Relaxed structures: Pnma NiSi(111) on P-4m2 InGaP2(100) [zincblende (110)]

3 cells of NiSi(111) on 5 of InGaP2(100), with [1-21] along [02-1]; the film is strained by +4.4% and −4.3% in the plane and +0.3% along its normal. The learned potential PET-MAD placed the film on the substrate, for up to three pairs of terminations. DFT then relaxed up to 6 Å on each side of the interface, with the rest of the substrate held and the rest of the film rigid, and the same atoms of each slab alone.

The strained slab of Pnma NiSi(111) alone (60 Ni and 60 Si atoms), relaxed in r2SCAN+rVV10:
120
Lattice="-7.9693 5.7092 0 -3.9847 -11.4185 0 0 0 25.6" pbc="T T F"
Ni -7.798 -7.417 7.223
Ni -9.126 -1.708 7.223
Ni -2.485 -1.708 7.223
Si -9.26 -3.875 7.485
Si -2.619 -3.875 7.485
Si -3.947 1.834 7.485
Si -5.749 -6.749 7.648
Si -7.077 -1.04 7.648
Si -0.436 -1.04 7.648
Si -4.653 -8.827 7.832
Si -5.981 -3.118 7.832
Si -7.31 2.591 7.832
Ni -7.26 -5.012 7.887
Ni -8.588 0.697 7.887
Ni -1.947 0.697 7.887
Si -9.371 -6.205 8.132
Si -2.73 -6.206 8.132
Ni -11.234 -4.914 8.108
Ni -4.593 -4.914 8.108
Si -4.059 -0.496 8.132
Ni -5.921 0.795 8.108
Ni -10.631 -2.649 9.02
Ni -3.99 -2.649 9.02
Ni -5.318 3.06 9.021
Ni -6.581 -8.566 9.214
Ni -7.909 -2.857 9.214
Ni -1.268 -2.857 9.214
Si -7.869 -4.999 10.002
Si -9.197 0.71 10.002
Si -2.556 0.71 10.002
Ni -5.923 -6.187 10.135
Ni -7.251 -0.478 10.135
Ni -0.61 -0.478 10.135
Si -4.612 -8.059 10.306
Si -11.143 -4.417 10.35
Si -4.502 -4.417 10.35
Si -5.94 -2.349 10.306
Si -5.831 1.292 10.35
Si -7.269 3.36 10.306
Ni -9.828 -6.293 10.487
Ni -3.187 -6.293 10.487
Ni -4.515 -0.584 10.487
Si -7.874 -7.446 10.666
Si -9.202 -1.737 10.666
Si -2.561 -1.737 10.666
Ni -9.16 -3.914 11.468
Ni -2.518 -3.914 11.468
Ni -3.847 1.795 11.468
Ni -5.096 -9.831 11.71
Ni -6.424 -4.122 11.71
Ni -7.752 1.587 11.71
Si -6.34 -6.31 12.424
Si -7.668 -0.601 12.424
Si -1.027 -0.601 12.424
Ni -4.416 -7.485 12.637
Ni -5.744 -1.776 12.637
Ni -7.072 3.933 12.637
Si -9.614 -5.705 12.765
Si -2.973 -5.705 12.765
Si -11.095 -3.651 12.833
Si -4.453 -3.651 12.833
Si -4.302 0.004 12.765
Si -5.782 2.058 12.833
Ni -8.323 -7.579 12.962
Ni -9.651 -1.87 12.962
Ni -3.01 -1.87 12.962
Si -6.4 -8.755 13.174
Si -7.728 -3.046 13.174
Si -1.087 -3.046 13.174
Ni -7.637 -5.24 13.905
Ni -8.966 0.469 13.905
Ni -2.325 0.469 13.905
Ni -11.536 -5.455 14.137
Ni -4.895 -5.455 14.137
Ni -6.223 0.254 14.137
Si -4.859 -7.629 14.92
Si -6.187 -1.92 14.92
Si -7.515 3.789 14.92
Ni -10.88 -3.093 15.118
Ni -4.238 -3.093 15.118
Ni -5.567 2.616 15.118
Si -9.548 -4.949 15.233
Si -2.907 -4.949 15.233
Si -4.235 0.76 15.233
Si -8.143 -7.031 15.281
Si -9.471 -1.322 15.281
Si -2.83 -1.322 15.281
Ni -6.812 -8.888 15.458
Ni -8.14 -3.179 15.458
Ni -1.499 -3.179 15.458
Si -4.86 -10.062 15.589
Si -6.188 -4.352 15.589
Si -7.517 1.357 15.589
Ni -6.177 -6.506 16.351
Ni -7.506 -0.797 16.351
Ni -0.865 -0.797 16.351
Ni -10.101 -6.698 16.562
Ni -3.46 -6.698 16.562
Ni -4.788 -0.989 16.562
Si -3.382 -8.84 17.45
Si -4.71 -3.131 17.45
Si -6.039 2.579 17.45
Ni -9.497 -4.419 17.48
Ni -2.856 -4.419 17.48
Ni -4.184 1.29 17.48
Ni -5.508 -10.041 17.711
Si -8.11 -6.22 17.737
Ni -6.836 -4.332 17.711
Si -9.439 -0.51 17.737
Si -2.798 -0.51 17.737
Ni -8.164 1.377 17.711
Si -7.009 -8.285 17.902
Si -8.337 -2.576 17.902
Si -1.696 -2.576 17.902
Si -11.481 -5.473 18.049
Si -4.84 -5.473 18.049
Si -6.168 0.237 18.049
Ni -4.962 -7.643 18.352
Ni -6.29 -1.934 18.352
Ni -7.618 3.775 18.352
